Crystal record: Li2MgPbS4 (I-4)

Li2MgPbS4 was built from Li2MgGeS4 (I-4; itself a constructed crystal) by replacing Ge by Pb.

Method
HSE06: hybrid DFT (VASP), gave the structure
r2SCAN: meta-GGA DFT (VASP), relaxed for itself
PET-MAD-S 1.6: machine-learned potential, relaxed for itself
mBJ: DFT with a model potential (VASP), at the HSE06 geometry

Computing times, on virtual CPUs of a shared Intel Xeon server
Method | k-points | One run
HSE06 (VASP) | 3×3×3 | 8.4 min on 2 CPUs
r2SCAN (VASP) | 6×6×6 | 5.1 min on 1 CPU
mBJ (VASP) | 6×6×6 | 3 min on 1 CPU
mBEEF (VASP) | 6×6×6 | 7.6 min on 1 CPU
HSE12s (VASP) | 3×3×3 | 2.4 min on 6 CPUs
PET-MAD-S 1.6 | n/a | under 1 s on 1 CPU
One run is the wall time to compute the 8-atom cell from scratch, at fixed geometry with those k-points, plus any analysis of its bands, orbitals and charges, which differs between methods. Semilocal runs correct the energies, forces and stresses of HSE06 (VASP) and HSE12s (VASP) for a coarse k-mesh, and a single run's time leaves them out.

Spin-orbit coupling is left out of the properties listed below, though the crystal holds Pb. The formation energy's elemental references include the S8 molecule. The HSE06 k-mesh is coarse, which can put its gap about 0.05 eV off.

Structure
The crystal is tetragonal (I-4). Its primitive cell in extended XYZ format, in Å:
8
Lattice="-2.8503 2.8503 5.6103 2.8503 -2.8503 5.6103 2.8503 2.8503 -5.6103" pbc="T T T"
Li 0 0 0
Li 2.85 0 2.805
Mg 0 0 5.61
S 1.407 4.269 -1.371
S 1.419 1.444 6.981
S 1.444 -1.419 4.24
S 1.432 1.407 1.371
Pb 0 2.85 2.805

Li has 4 S at 2.43 to 2.46 Å; Mg has 4 S at 2.44 Å; Pb has 4 S at 2.49 Å.

Properties
Band gap (eV): HSE06 gives 2.61, r2SCAN gives 1.85, mBJ gives 2.37
Formation energy (eV/atom): HSE06 gives −0.991, r2SCAN gives −1.088, PET-MAD-S 1.6 gives −1.094
Volume per atom (Å³): HSE06 gives 22.79, r2SCAN gives 22.82, PET-MAD-S 1.6 gives 23.03
Bulk modulus (GPa): PET-MAD-S 1.6 gives 37
Harmonic-mean hole mass (m_e): r2SCAN gives 0.84, mBJ gives 1.07

In HSE06 the gap is direct; the valence edge is mainly S p; the conduction edge is mainly S p and Pb s. BLYP in the program VASP disagrees on the band gap, giving 1.18 eV.

Stability
At 0 K, PET-MAD-S 1.6 finds no imaginary vibration in a supercell of 64 atoms.